Relaxed structures from a DFT study of the gas-phase oxidative addition Rh(C2H4)Cp + SiH2Cl2 → RhH(SiHCl2)(C2H4)Cp

They can include metastable forms and fragments. Learned potentials proposed many of the starting structures.

A free molecule (7 C, 2 Cl, 11 H, 1 Rh and 1 Si atoms, singlet), relaxed in ωB97X-D3(BJ):
22
pbc="F F F"
Rh 0.14 -0.019 -0.288
C -0.991 0.845 -1.864
H -1.735 0.109 -2.182
H -0.376 1.254 -2.669
C -1.2 1.6 -0.691
H -0.788 2.611 -0.618
H -2.095 1.444 -0.083
C -1.071 -1.937 -0.02
H -1.966 -2.181 -0.593
C 0.262 -2.268 -0.378
H 0.578 -2.816 -1.264
C 1.125 -1.726 0.633
H 2.21 -1.804 0.662
C 0.305 -1.118 1.644
H 0.663 -0.642 2.556
C -1.048 -1.231 1.228
H -1.916 -0.853 1.768
Cl 0.476 2.553 2.192
Si 1.336 1.725 0.487
H 1.553 2.887 -0.402
Cl 3.232 1.162 1.112
H 1.306 0.403 -1.23
